Relaxed structures from a DFT study of interstitial H in amorphous Sn-Zn oxide (Sn:Zn = 1:2)

They can include metastable forms and reference structures, such as a clean host or a free molecule. Learned potentials proposed many of the starting structures, and made any amorphous part.

A periodic cell (HO88Sn22Zn44, charge +1), relaxed in r2SCAN:
155
Lattice="12.4303 0 0 0 12.4303 0 0 0 12.4303" pbc="T T T"
O 5.233 6.148 0.042
O 10.62 9.198 0.038
H 2.415 3.195 0.292
O 11.569 2.792 0.372
Zn 0.526 5.788 0.421
O 6.385 11.755 0.361
O 9.847 11.895 0.361
Zn 8.042 0.402 0.481
Zn 11.167 0.885 0.528
O 2.591 6.488 0.587
O 6.404 2.591 0.739
Sn 9.104 5.828 0.655
O 2.015 9.148 0.721
O 2.546 12.144 0.657
Sn 6.384 9.66 0.8
Zn 4.595 12.031 1.106
Zn 4.667 2.761 1.48
O 1.077 4.414 1.583
O 0.235 7.463 1.644
O 7.337 5.286 1.677
O 6.774 7.849 1.806
Sn 10.076 10.455 1.776
O 8.767 1.537 1.877
Sn 7.934 3.339 1.856
O 9.664 7.229 1.873
Zn 1.684 10.7 1.924
O 8.1 10.048 2.009
O 12.079 10.707 2.004
Sn 5.529 6.206 2.12
O 12.039 1.144 2.259
Sn 12.159 3.145 2.296
O 9.838 4.367 2.293
Sn 2.245 7.621 2.252
O 4.254 1.085 2.357
O 4.374 4.428 2.445
O 5.289 10.516 2.365
Zn 2.325 1.139 2.539
O 4.239 7.744 2.462
Zn 11.329 7.708 2.942
Zn 2.442 4.499 3.121
Sn 8.319 8.084 3.115
O 2.139 9.315 3.397
O 9.952 11.807 3.367
O 1.548 12.048 3.445
O 1.585 2.694 3.468
O 10.123 9.111 3.46
Zn 6.891 10.762 3.494
Zn 4.113 9.648 3.589
Zn 8.715 0.865 3.675
Sn 11.928 12.084 3.666
O 7.345 3.261 3.783
O 2.291 6.333 3.869
Zn 5.128 0.76 4.123
Sn 10.113 5.139 4.14
O 11.598 3.575 4.155
O 5.549 5.94 4.24
O 11.615 6.381 4.239
Zn 5.511 3.917 4.266
O 8.502 6.443 4.29
O 6.971 12.414 4.408
O 7.447 9.211 4.488
O 4.167 11.607 4.814
Zn 3.924 6.877 4.993
O 4.858 2.368 5.103
Zn 1.189 9.472 5.053
O 11.981 10.596 5.109
Zn 2.363 12.342 5.156
O 11.959 0.904 5.279
O 4.343 8.852 5.343
Zn 0.706 6.116 5.412
Zn 10.132 9.717 5.351
Sn 0.618 2.699 5.473
Zn 7.073 5.957 5.544
O 8.846 1.308 5.605
Zn 8.068 3.108 5.698
O 1.617 4.428 5.781
O 9.563 4.425 5.846
Zn 6.24 8.724 5.832
O 2.061 1.473 6.212
O 0.932 7.941 6.176
Sn 7.66 12.173 6.335
O 2.087 10.735 6.4
O 9.122 10.885 6.54
Zn 10.537 1.411 6.621
O 6.737 4.283 6.561
O 10.11 8.213 6.612
Sn 4.15 10.682 6.628
Zn 3.925 2.01 6.668
O 6.257 10.649 6.745
Zn 0.131 11.443 6.794
O 3.636 6.461 6.992
O 6.66 7.269 6.954
O 11.751 2.917 7.074
Zn 2.876 4.732 7.188
O 11.906 5.944 7.343
Zn 2.565 8.096 7.399
O 4.059 0.133 7.609
Zn 8.589 7.522 7.584
Sn 10.575 4.481 7.683
Sn 11.8 7.935 7.671
O 9.029 3.067 7.899
O 7.142 0.714 8.014
O 4.148 9.233 8.029
O 11.883 9.962 8.004
O 3.46 3.209 8.124
Zn 10.096 10.846 8.226
Zn 2.272 0.401 8.324
O 10.06 0.439 8.289
O 9.001 5.725 8.291
O 0.44 0.028 8.362
Sn 7.414 4.526 8.421
Zn 5.044 7.011 8.356
Zn 6.6 9.796 8.507
O 1.185 8.002 8.812
Zn 5.405 0.399 9.034
O 7.82 8.524 9.073
Sn 8.618 1.568 9.236
Zn 0.993 9.946 9.257
O 6.078 5.687 9.372
Zn 11.683 0.979 9.471
O 10.661 7.863 9.572
O 11.195 4.507 9.698
O 5.714 11.008 9.681
O 7.435 3.171 9.866
O 2.587 10.996 9.864
O 9.571 10.56 10.042
Sn 3.284 2.93 10.098
Zn 2.134 6.775 10.067
O 3.873 7.642 10.13
Zn 4.169 9.732 10.101
O 2.07 1.356 10.158
O 4.909 1.814 10.293
O 10.259 1.952 10.422
O 2.714 4.83 10.408
Zn 11.377 6.316 10.355
Sn 9.092 8.659 10.634
O 7.753 0.726 10.891
Zn 7.17 11.303 10.903
Zn 6.562 6.335 11.085
O 0.368 10.257 11.13
O 12.202 0.294 11.346
Zn 6.477 2.328 11.301
O 0.547 7.047 11.3
Zn 10.934 11.105 11.25
Sn 1.666 12.074 11.282
Sn 10.508 3.652 11.381
O 8.392 6.859 11.489
O 7.68 9.595 11.705
Zn 3.613 5.11 12.14
Zn 3.863 7.801 12.142
O 4.776 9.451 12.082
O 10.952 5.526 12.202
O 8.745 3.949 12.315
O 3.326 3.107 12.381
Sn 0.192 8.722 12.401

A periodic cell (HO88Sn22Zn44, charge +1), relaxed in HSE06:
155
Lattice="12.4303 0 0 0 12.4303 0 0 0 12.4303" pbc="T T T"
O 5.228 6.154 0.043
O 10.655 9.222 0.092
H 2.432 3.21 0.292
O 11.526 2.802 0.394
Zn 0.514 5.789 0.422
O 6.401 11.747 0.377
O 9.85 11.891 0.389
Zn 8.053 0.413 0.482
Zn 11.164 0.886 0.522
O 2.587 6.501 0.58
O 6.415 2.602 0.719
Sn 9.097 5.83 0.662
O 1.999 9.143 0.744
O 2.544 12.119 0.67
Sn 6.403 9.658 0.808
Zn 4.607 12.011 1.131
Zn 4.679 2.751 1.461
O 1.116 4.374 1.512
O 7.31 5.292 1.644
O 0.242 7.449 1.655
Sn 7.922 3.355 1.848
O 6.768 7.858 1.824
Sn 10.085 10.458 1.8
O 8.747 1.558 1.884
O 9.644 7.247 1.856
O 8.114 10.042 2.008
Zn 1.666 10.689 1.95
O 12.075 10.71 2.049
Sn 5.53 6.208 2.116
O 12.091 1.122 2.229
Sn 2.248 7.62 2.244
Sn 12.237 3.106 2.271
O 9.759 4.414 2.282
O 4.267 1.083 2.361
O 4.389 4.429 2.427
O 5.304 10.501 2.369
O 4.235 7.729 2.453
Zn 2.34 1.117 2.551
Zn 11.308 7.697 2.926
Zn 2.457 4.51 3.072
Sn 8.321 8.087 3.115
O 1.597 2.704 3.435
O 2.144 9.295 3.403
O 9.966 11.82 3.367
O 10.118 9.112 3.464
Zn 6.904 10.759 3.494
O 1.548 12.043 3.461
Zn 4.119 9.624 3.583
Zn 8.719 0.87 3.676
Sn 11.935 12.098 3.671
O 7.334 3.272 3.765
O 2.288 6.331 3.843
Zn 5.134 0.768 4.145
O 11.608 3.596 4.074
Sn 10.102 5.133 4.117
O 5.54 5.935 4.228
O 11.581 6.383 4.237
Zn 5.502 3.904 4.255
O 8.505 6.447 4.277
O 6.98 12.405 4.42
O 7.453 9.205 4.482
O 4.171 11.606 4.822
Zn 3.919 6.87 4.987
O 4.87 2.368 5.135
Zn 1.188 9.48 5.058
O 11.992 10.629 5.127
O 11.922 0.963 5.223
Zn 2.364 12.332 5.172
O 4.346 8.849 5.345
Sn 0.6 2.715 5.442
Zn 0.683 6.133 5.395
Zn 10.143 9.731 5.356
Zn 7.068 5.953 5.527
O 8.835 1.31 5.611
Zn 8.07 3.115 5.679
O 1.579 4.44 5.766
O 9.588 4.408 5.821
Zn 6.242 8.735 5.825
O 2.044 1.505 6.122
O 0.921 7.947 6.183
Sn 7.67 12.178 6.333
O 2.106 10.722 6.409
O 9.123 10.9 6.547
Zn 10.537 1.428 6.619
O 6.759 4.287 6.567
O 10.122 8.239 6.634
Sn 4.16 10.682 6.616
Zn 3.865 2.008 6.669
O 6.259 10.664 6.737
Zn 0.163 11.421 6.828
O 6.664 7.27 6.933
O 11.749 2.945 7.041
O 3.621 6.451 6.994
Zn 2.819 4.729 7.19
O 11.89 5.959 7.365
Zn 2.572 8.097 7.408
O 4.051 0.121 7.607
Zn 8.59 7.524 7.581
Sn 10.577 4.486 7.674
Sn 11.802 7.94 7.675
O 9.05 3.069 7.903
O 7.171 0.707 8.012
O 4.162 9.252 8.022
O 11.893 9.96 8.033
O 3.399 3.205 8.132
Zn 10.095 10.849 8.238
O 0.462 0.084 8.334
O 10.074 0.448 8.298
O 9.002 5.718 8.26
Zn 5.066 6.965 8.319
Sn 7.436 4.515 8.411
Zn 2.318 0.276 8.453
Zn 6.562 9.803 8.499
O 1.18 7.988 8.811
Zn 5.425 0.414 9.01
O 7.798 8.536 9.057
Sn 8.638 1.571 9.236
Zn 0.977 9.9 9.312
O 6.109 5.676 9.362
Zn 11.695 0.979 9.478
O 10.635 7.861 9.576
O 11.167 4.51 9.703
O 5.702 11.022 9.685
O 7.453 3.166 9.844
O 2.559 11.009 9.884
Sn 3.268 2.922 10.096
Zn 2.131 6.776 10.09
O 3.86 7.658 10.134
Zn 4.168 9.735 10.108
O 9.586 10.533 10.053
O 2.092 1.333 10.227
O 4.912 1.85 10.254
O 10.262 1.963 10.43
O 2.714 4.813 10.413
Zn 11.356 6.319 10.363
Sn 9.057 8.651 10.605
O 7.762 0.726 10.881
Zn 7.142 11.308 10.921
Zn 6.568 6.31 11.089
O 0.385 10.25 11.172
O 12.197 0.273 11.346
Zn 6.483 2.327 11.278
O 0.528 7.064 11.308
Zn 10.923 11.067 11.294
Sn 1.649 12.061 11.327
Sn 10.495 3.66 11.385
O 8.395 6.864 11.493
O 7.679 9.589 11.704
Zn 3.604 5.11 12.147
Zn 3.895 7.798 12.143
O 4.796 9.458 12.101
O 10.942 5.522 12.21
O 8.74 3.969 12.302
O 3.335 3.107 12.375
Sn 0.193 8.711 12.428

A periodic cell (HO88Sn22Zn44, charge -1), relaxed in r2SCAN:
155
Lattice="12.4303 0 0 0 12.4303 0 0 0 12.4303" pbc="T T T"
O 5.162 6.201 0.044
O 10.62 9.222 0.056
O 11.583 2.823 0.429
O 6.396 11.725 0.351
O 9.817 11.899 0.398
Zn 7.99 0.449 0.507
Zn 0.459 5.815 0.478
Zn 11.1 0.93 0.588
O 2.555 6.529 0.593
O 2.632 12.021 0.585
Sn 9.072 5.818 0.679
O 2.005 9.164 0.736
O 6.474 2.461 0.753
Sn 6.384 9.64 0.809
Zn 4.613 12.017 1.079
H 1.484 2.077 1.168
Zn 4.656 2.76 1.347
O 7.247 5.26 1.61
O 0.212 7.526 1.67
O 0.998 4.658 1.841
O 9.634 7.265 1.847
O 6.757 7.84 1.837
Sn 10.068 10.451 1.807
O 8.775 1.535 1.905
Sn 7.924 3.333 1.868
Zn 1.679 10.738 1.923
O 8.094 10.028 2.021
O 12.069 10.737 2.031
Sn 5.484 6.209 2.107
Zn 2.327 1.198 2.225
O 4.281 1.093 2.314
Sn 0.052 2.997 2.293
O 9.698 4.442 2.288
Sn 2.221 7.644 2.268
O 11.684 1.176 2.429
O 5.306 10.513 2.373
O 4.38 4.404 2.456
O 4.214 7.759 2.475
Zn 11.296 7.671 2.959
Sn 8.31 8.061 3.145
Zn 2.483 4.535 3.191
O 2.126 9.36 3.4
O 1.535 12.19 3.362
O 10.112 9.086 3.481
Zn 6.91 10.767 3.499
O 9.918 11.724 3.465
Zn 4.103 9.668 3.579
Zn 8.775 0.859 3.681
O 1.679 2.734 3.675
Sn 11.917 12.087 3.706
O 7.321 3.279 3.792
O 2.3 6.387 3.929
Zn 5.123 0.786 4.071
O 11.634 3.549 4.095
Sn 10.165 5.067 4.126
Zn 5.476 3.911 4.221
O 5.529 5.951 4.248
O 8.519 6.414 4.301
O 11.59 6.395 4.3
O 6.976 12.427 4.4
O 7.437 9.207 4.506
O 4.149 11.643 4.779
Zn 3.923 6.894 5.04
Zn 2.37 0.039 5.072
O 4.894 2.363 5.122
Zn 1.199 9.498 5.073
O 11.98 10.591 5.117
O 4.317 8.88 5.338
O 12.01 0.863 5.382
Zn 0.72 6.148 5.426
Zn 10.126 9.744 5.35
Sn 0.625 2.75 5.513
Zn 7.066 5.955 5.537
O 8.858 1.324 5.611
Zn 8.053 3.12 5.682
O 9.591 4.391 5.846
Zn 6.202 8.739 5.836
O 1.587 4.485 5.931
O 0.936 7.971 6.203
O 2.071 1.51 6.301
O 2.059 10.831 6.337
Sn 7.656 12.184 6.322
Zn 10.534 1.43 6.647
O 6.747 4.293 6.582
O 10.104 8.24 6.623
Sn 4.107 10.737 6.602
O 9.114 10.897 6.559
Zn 3.974 2.066 6.701
O 6.233 10.673 6.727
Zn 0.142 11.517 6.793
O 3.629 6.481 7.04
O 6.641 7.28 6.952
O 11.746 2.931 7.106
Zn 2.844 4.76 7.343
O 11.885 5.976 7.396
Zn 2.564 8.121 7.444
O 4.051 0.152 7.586
Zn 8.578 7.528 7.564
Sn 10.567 4.497 7.703
Sn 11.793 7.967 7.687
O 9.031 3.077 7.934
O 7.167 0.709 8.011
O 4.111 9.295 8.005
O 11.872 9.996 7.989
O 3.522 3.221 8.187
Zn 10.091 10.864 8.247
O 10.072 0.456 8.319
Zn 2.238 0.594 8.259
O 8.986 5.737 8.28
Sn 7.413 4.521 8.445
Zn 5.024 6.999 8.406
Zn 6.585 9.777 8.468
O 0.454 12.425 8.451
O 1.164 8.042 8.837
Zn 5.415 0.332 8.987
O 7.835 8.542 9.055
Zn 0.984 10.017 9.244
Sn 8.617 1.576 9.268
O 6.091 5.694 9.398
Zn 11.681 0.969 9.533
O 10.655 7.871 9.586
O 11.166 4.518 9.724
O 5.743 10.968 9.681
O 7.411 3.166 9.887
O 2.599 10.983 9.885
Zn 2.106 6.755 10.05
O 2.087 1.394 10.149
O 3.857 7.669 10.088
Zn 4.161 9.747 10.108
O 9.569 10.565 10.065
O 4.946 1.712 10.201
Sn 3.364 2.949 10.191
O 2.615 4.868 10.331
Zn 11.379 6.323 10.371
O 10.26 1.962 10.459
Sn 9.084 8.651 10.637
O 7.768 0.708 10.899
Zn 7.2 11.287 10.902
Zn 6.529 6.305 11.143
O 0.346 10.279 11.121
Zn 6.399 2.291 11.295
O 0.527 7.062 11.325
Zn 10.921 11.124 11.298
Sn 1.682 12.117 11.254
O 12.204 0.313 11.418
Sn 10.531 3.658 11.431
O 8.376 6.846 11.49
O 7.68 9.571 11.714
Zn 3.856 7.784 12.112
O 4.784 9.43 12.085
O 3.744 3.228 12.151
Zn 3.447 5.079 12.19
O 10.937 5.55 12.223
O 8.744 3.947 12.309
Sn 0.194 8.75 12.398

A periodic cell (HO88Sn22Zn44, charge -1), relaxed in HSE06:
155
Lattice="12.4303 0 0 0 12.4303 0 0 0 12.4303" pbc="T T T"
O 5.171 6.191 0.049
O 10.66 9.241 0.122
O 11.579 2.828 0.429
O 6.413 11.719 0.367
O 9.838 11.898 0.424
Zn 8.022 0.442 0.499
Zn 0.445 5.819 0.482
Zn 11.147 0.919 0.582
O 2.555 6.536 0.583
O 2.625 12.012 0.576
O 6.476 2.501 0.737
Sn 9.072 5.818 0.678
O 1.995 9.162 0.748
Sn 6.405 9.641 0.821
Zn 4.616 12.003 1.092
H 1.472 2.073 1.168
Zn 4.657 2.763 1.328
O 7.25 5.268 1.6
O 0.227 7.522 1.676
O 0.998 4.641 1.82
O 9.623 7.259 1.844
Sn 10.084 10.454 1.83
O 8.742 1.544 1.917
Sn 7.919 3.343 1.863
O 6.76 7.846 1.851
Zn 1.662 10.739 1.932
O 8.113 10.023 2.021
Sn 5.493 6.209 2.104
O 12.068 10.761 2.071
Zn 2.329 1.193 2.238
O 4.285 1.096 2.305
Sn 0.054 2.995 2.29
O 9.678 4.451 2.293
Sn 2.229 7.645 2.255
O 11.693 1.181 2.429
O 4.387 4.415 2.443
O 5.322 10.504 2.378
O 4.215 7.744 2.457
Zn 11.286 7.657 2.942
Sn 8.317 8.058 3.144
Zn 2.48 4.541 3.16
O 2.133 9.347 3.395
O 1.53 12.196 3.375
O 10.112 9.082 3.479
Zn 6.927 10.76 3.503
O 9.927 11.728 3.474
Zn 4.108 9.65 3.573
Zn 8.773 0.854 3.686
O 1.667 2.745 3.671
Sn 11.918 12.104 3.716
O 7.324 3.295 3.781
O 2.301 6.392 3.908
Zn 5.127 0.785 4.073
O 11.632 3.558 4.072
Sn 10.158 5.063 4.122
Zn 5.477 3.906 4.197
O 5.528 5.952 4.236
O 8.526 6.415 4.293
O 11.572 6.388 4.291
O 6.981 12.416 4.417
O 7.445 9.193 4.499
O 4.148 11.649 4.789
Zn 3.923 6.891 5.034
Zn 2.366 0.035 5.082
O 4.89 2.368 5.114
Zn 1.2 9.503 5.068
O 11.987 10.611 5.124
O 4.317 8.879 5.337
O 12 0.892 5.366
Zn 0.719 6.161 5.397
Zn 10.135 9.749 5.354
Sn 0.612 2.758 5.498
Zn 7.063 5.95 5.527
O 8.849 1.321 5.619
Zn 8.059 3.124 5.672
O 9.602 4.389 5.841
Zn 6.201 8.75 5.83
O 1.556 4.49 5.925
O 0.928 7.973 6.204
O 2.054 1.524 6.287
O 2.071 10.823 6.336
Sn 7.662 12.185 6.327
O 6.762 4.29 6.591
O 10.114 8.252 6.641
Sn 4.11 10.749 6.598
O 9.11 10.906 6.564
Zn 10.532 1.441 6.651
Zn 3.96 2.072 6.687
O 6.229 10.687 6.72
Zn 0.159 11.491 6.812
O 6.643 7.281 6.935
O 3.617 6.47 7.045
O 11.745 2.95 7.091
Zn 2.798 4.755 7.351
O 11.869 5.984 7.429
Zn 2.572 8.123 7.448
O 4.042 0.154 7.579
Zn 8.577 7.527 7.565
Sn 10.569 4.499 7.704
Sn 11.798 7.967 7.686
O 9.048 3.075 7.937
O 7.182 0.705 8.009
O 4.127 9.313 7.992
O 11.874 9.985 8.003
Zn 2.224 0.635 8.248
O 3.473 3.206 8.186
O 10.071 0.458 8.328
O 8.985 5.726 8.265
Zn 10.087 10.86 8.256
O 0.455 0.006 8.446
Sn 7.432 4.509 8.438
Zn 5.033 6.957 8.39
Zn 6.53 9.777 8.461
O 1.162 8.035 8.831
Zn 5.411 0.345 8.975
O 7.804 8.552 9.042
Sn 8.627 1.576 9.267
Zn 0.974 9.996 9.273
O 6.116 5.676 9.389
Zn 11.677 0.96 9.542
O 10.625 7.867 9.591
O 11.143 4.513 9.732
O 5.728 10.981 9.687
O 7.436 3.165 9.874
O 2.585 10.97 9.909
Zn 2.106 6.764 10.069
O 3.859 7.678 10.09
Zn 4.154 9.751 10.121
O 9.584 10.537 10.075
O 2.105 1.383 10.164
O 4.956 1.753 10.171
Sn 3.357 2.947 10.189
O 2.628 4.864 10.314
Zn 11.358 6.323 10.375
O 10.255 1.967 10.465
Sn 9.045 8.643 10.604
O 7.774 0.706 10.892
Zn 7.167 11.29 10.918
Zn 6.537 6.279 11.142
O 0.35 10.266 11.144
Zn 6.413 2.292 11.281
O 0.511 7.071 11.328
Zn 10.918 11.08 11.335
Sn 1.686 12.113 11.255
O 12.217 0.295 11.409
Sn 10.527 3.655 11.436
O 8.377 6.85 11.496
O 7.686 9.568 11.718
O 3.72 3.223 12.142
Zn 3.89 7.778 12.117
O 4.812 9.428 12.104
Zn 3.45 5.079 12.179
O 10.927 5.543 12.227
O 8.753 3.957 12.313
Sn 0.201 8.742 12.411

A periodic cell (HO88Sn22Zn44, charge +1), relaxed in r2SCAN:
155
Lattice="12.4303 0 0 0 12.4303 0 0 0 12.4303" pbc="T T T"
O 8.82 3.911 0.001
O 5.167 6.238 0.014
Zn 3.879 8.186 0.028
O 10.644 9.213 0.087
O 11.708 2.817 0.356
O 6.59 11.733 0.448
O 9.914 11.895 0.42
Zn 8.146 0.437 0.513
Sn 8.985 5.877 0.529
Zn 11.26 0.882 0.568
Zn 0.322 5.828 0.584
O 2.486 12.041 0.631
O 2.071 9.06 0.701
O 6.473 2.556 0.78
Sn 6.495 9.662 0.864
H 1.993 2.958 1.046
O 2.355 6.03 0.963
Zn 4.674 11.818 0.997
Zn 4.63 2.723 1.272
O 7.361 5.272 1.667
O 0.213 7.647 1.704
O 6.812 7.812 1.845
Sn 10.168 10.423 1.811
Sn 7.954 3.321 1.921
O 9.7 7.059 1.895
Zn 1.668 10.665 1.941
O 8.805 1.531 1.953
O 1.791 2.771 1.991
O 8.213 9.948 1.999
O 12.133 10.82 2.024
Sn 5.514 6.18 2.053
O 4.192 7.771 2.096
Zn 2.425 0.96 2.182
O 4.37 0.963 2.194
O 0.348 4.941 2.253
Sn 2.196 7.613 2.303
O 11.795 1.225 2.423
Sn 11.922 3.202 2.355
O 4.42 4.385 2.39
O 9.949 4.088 2.543
O 5.459 10.463 2.479
Zn 2.383 4.728 2.575
Zn 11.353 7.546 3.021
Sn 8.402 7.996 3.125
O 10.207 9.031 3.432
O 2.173 9.348 3.406
O 1.545 12.187 3.411
Zn 7.089 10.737 3.519
O 9.959 11.708 3.469
Zn 4.116 9.772 3.616
Zn 8.77 0.816 3.711
Sn 11.936 12.128 3.744
O 7.297 3.346 3.815
O 2.347 6.352 3.914
Zn 5.15 0.705 3.999
Zn 5.384 3.85 4.121
O 5.514 5.973 4.164
Sn 10.218 5.08 4.269
O 8.576 6.351 4.31
O 11.866 3.482 4.373
O 6.997 12.392 4.417
O 11.596 6.428 4.495
O 7.666 9.193 4.527
O 4.175 11.567 4.785
Zn 3.931 6.833 5.038
O 4.903 2.284 5.061
Zn 1.202 9.456 5.085
O 12.022 10.583 5.107
Zn 2.406 12.353 5.112
O 4.378 8.818 5.301
Zn 10.113 9.752 5.299
Zn 7.057 5.837 5.42
Zn 0.827 6.056 5.424
O 11.959 0.84 5.475
O 8.819 1.327 5.626
Zn 7.995 3.099 5.686
Zn 6.284 8.775 5.711
Sn 0.546 2.707 5.869
O 9.627 4.282 5.912
O 2.145 1.564 6.021
O 1.589 4.414 6.104
O 0.982 7.913 6.206
O 2.11 10.742 6.387
Sn 7.644 12.174 6.353
O 9.152 10.936 6.532
O 6.71 4.277 6.591
O 10.137 8.266 6.602
Sn 4.152 10.648 6.622
Zn 10.447 1.373 6.689
Zn 3.97 2.043 6.657
O 6.743 7.256 6.748
O 6.255 10.628 6.725
Zn 0.146 11.501 6.797
O 3.639 6.426 7.01
O 11.68 2.826 7.392
Zn 2.869 4.733 7.528
O 11.859 5.948 7.453
Zn 8.609 7.505 7.469
Zn 2.583 8.057 7.455
O 4.068 0.102 7.571
Sn 11.813 7.945 7.655
Sn 10.529 4.492 7.79
O 7.143 0.711 8.033
O 8.977 3.072 7.975
Zn 5.247 6.955 7.984
O 4.216 9.156 8.029
O 11.902 9.989 8.004
O 3.505 3.09 8.213
Zn 10.093 10.839 8.232
O 0.5 0.128 8.337
O 8.951 5.739 8.294
O 10.04 0.423 8.365
Zn 2.364 0.342 8.454
Sn 7.388 4.503 8.452
Zn 6.498 9.754 8.509
O 1.188 8.014 8.845
O 7.789 8.502 8.949
Zn 5.408 0.387 9.006
Sn 8.6 1.572 9.298
O 6.027 5.757 9.272
Zn 0.99 9.947 9.257
Zn 11.698 1.059 9.432
O 10.666 7.877 9.585
O 5.684 10.994 9.692
O 11.188 4.53 9.758
O 2.559 11.046 9.827
O 7.397 3.201 9.942
O 9.536 10.533 10.048
O 2.089 1.367 10.223
Sn 3.355 2.928 10.23
O 2.78 4.947 10.167
Zn 2.167 6.865 10.152
Zn 4.13 9.809 10.174
O 4.938 1.698 10.32
O 10.258 1.979 10.447
Zn 11.431 6.341 10.357
Sn 9.021 8.629 10.525
O 3.721 7.922 10.558
O 7.777 0.705 10.925
Zn 6.369 6.451 10.993
Zn 7.113 11.304 10.95
O 0.373 10.272 11.134
O 12.156 0.298 11.326
Zn 10.889 11.101 11.263
Sn 1.615 12.097 11.266
Zn 6.45 2.272 11.35
Sn 10.548 3.648 11.43
O 8.28 6.837 11.37
O 0.557 7.03 11.387
O 7.548 9.469 11.604
Zn 3.511 5.252 12.023
O 3.468 3.29 12.225
O 10.877 5.57 12.196
O 4.746 9.925 12.312
Sn 0.195 8.739 12.39

A periodic cell (HO88Sn22Zn44, charge +1), relaxed in HSE06:
155
Lattice="12.4303 0 0 0 12.4303 0 0 0 12.4303" pbc="T T T"
O 8.827 3.925 0.005
O 5.174 6.23 0.01
Zn 3.884 8.199 0.041
O 10.689 9.241 0.152
O 11.682 2.819 0.353
O 9.92 11.891 0.448
Zn 8.16 0.435 0.511
Sn 8.988 5.883 0.522
O 6.609 11.722 0.464
Zn 11.267 0.876 0.568
Zn 0.316 5.831 0.584
O 2.477 12.029 0.642
O 2.064 9.057 0.725
O 6.481 2.579 0.762
Sn 6.513 9.661 0.875
H 2.018 2.949 1.021
O 2.349 6.039 0.953
Zn 4.697 11.808 1.029
Zn 4.639 2.724 1.26
O 7.365 5.279 1.647
O 0.227 7.641 1.722
O 6.811 7.816 1.847
Sn 10.173 10.428 1.84
Sn 7.952 3.333 1.909
O 9.681 7.08 1.871
O 8.778 1.544 1.964
O 1.807 2.769 1.96
Sn 5.522 6.181 2.042
O 8.222 9.943 2.009
Zn 1.651 10.662 1.964
O 4.191 7.746 2.091
O 12.124 10.835 2.063
Zn 2.429 0.962 2.181
O 4.378 0.967 2.197
O 0.351 4.918 2.236
Sn 11.9 3.205 2.34
Sn 2.203 7.61 2.301
O 11.799 1.238 2.425
O 4.432 4.396 2.375
O 9.947 4.098 2.539
Zn 2.382 4.722 2.546
O 5.463 10.448 2.486
Zn 11.327 7.539 3.003
Sn 8.398 7.998 3.121
O 10.194 9.028 3.441
O 2.181 9.333 3.41
O 1.535 12.191 3.402
Zn 7.085 10.721 3.534
O 9.968 11.719 3.476
Zn 4.117 9.774 3.635
Zn 8.767 0.813 3.717
O 7.31 3.38 3.801
Sn 11.936 12.144 3.75
O 2.351 6.352 3.897
Zn 5.161 0.721 4.013
Zn 5.386 3.85 4.101
O 5.522 5.974 4.149
Sn 10.22 5.064 4.268
O 8.598 6.348 4.279
O 11.84 3.485 4.35
O 7.007 12.377 4.435
O 11.582 6.417 4.475
O 7.635 9.161 4.521
O 4.175 11.581 4.783
Zn 3.935 6.838 5.016
O 4.952 2.297 5.084
Zn 1.206 9.475 5.09
O 12.024 10.605 5.113
Zn 2.396 12.371 5.096
O 4.364 8.819 5.319
Zn 10.134 9.754 5.312
Zn 7.085 5.82 5.384
Zn 0.831 6.09 5.382
O 11.953 0.863 5.46
O 8.81 1.32 5.637
Zn 7.995 3.095 5.673
Zn 6.265 8.776 5.734
Sn 0.525 2.722 5.835
O 2.157 1.652 5.856
O 9.624 4.301 5.917
O 1.53 4.438 6.095
O 0.991 7.927 6.213
O 2.11 10.784 6.362
Sn 7.651 12.165 6.36
O 9.147 10.933 6.54
Zn 3.932 2.067 6.638
O 6.736 4.285 6.613
O 10.154 8.277 6.631
Sn 4.142 10.7 6.615
Zn 10.448 1.384 6.697
O 6.756 7.23 6.723
O 6.239 10.645 6.72
Zn 0.165 11.503 6.813
O 3.629 6.404 7.007
O 11.684 2.853 7.361
Zn 2.766 4.733 7.541
O 11.853 5.969 7.501
Zn 8.617 7.496 7.479
Zn 2.626 8.074 7.463
O 4.053 0.135 7.565
Sn 11.834 7.956 7.656
Sn 10.547 4.497 7.788
Zn 5.308 6.679 7.883
O 7.173 0.703 8.034
O 9.016 3.051 7.979
O 4.175 9.264 8.028
O 11.919 9.995 8.021
O 3.406 3.079 8.209
Zn 10.093 10.827 8.242
O 0.52 0.206 8.293
O 8.965 5.721 8.294
O 10.058 0.415 8.374
Zn 2.378 0.338 8.519
Sn 7.453 4.449 8.453
Zn 6.38 9.71 8.499
O 1.197 8.009 8.835
O 7.736 8.502 8.93
Zn 5.424 0.395 8.988
Sn 8.628 1.548 9.306
O 6.069 5.655 9.285
Zn 0.987 9.919 9.301
Zn 11.711 1.044 9.449
O 10.629 7.878 9.586
O 5.669 11.007 9.703
O 11.17 4.524 9.763
O 2.528 11.068 9.851
O 7.47 3.177 9.95
O 9.543 10.503 10.057
Sn 3.344 2.935 10.223
O 2.777 4.946 10.166
Zn 2.153 6.874 10.175
Zn 4.105 9.833 10.19
O 2.108 1.359 10.283
O 4.957 1.763 10.256
Zn 11.404 6.346 10.356
O 10.265 1.974 10.457
Sn 8.97 8.618 10.479
O 3.68 7.956 10.581
O 7.784 0.688 10.919
Zn 6.383 6.403 10.993
Zn 7.093 11.293 10.961
O 0.387 10.259 11.168
O 12.154 0.271 11.329
Zn 6.463 2.269 11.331
Zn 10.878 11.049 11.31
Sn 1.605 12.093 11.3
Sn 10.535 3.647 11.426
O 8.282 6.834 11.366
O 0.529 7.047 11.392
O 7.558 9.46 11.616
Zn 3.517 5.244 12.029
O 3.476 3.286 12.207
O 10.868 5.562 12.193
O 4.771 9.924 12.334
Sn 0.204 8.733 12.419
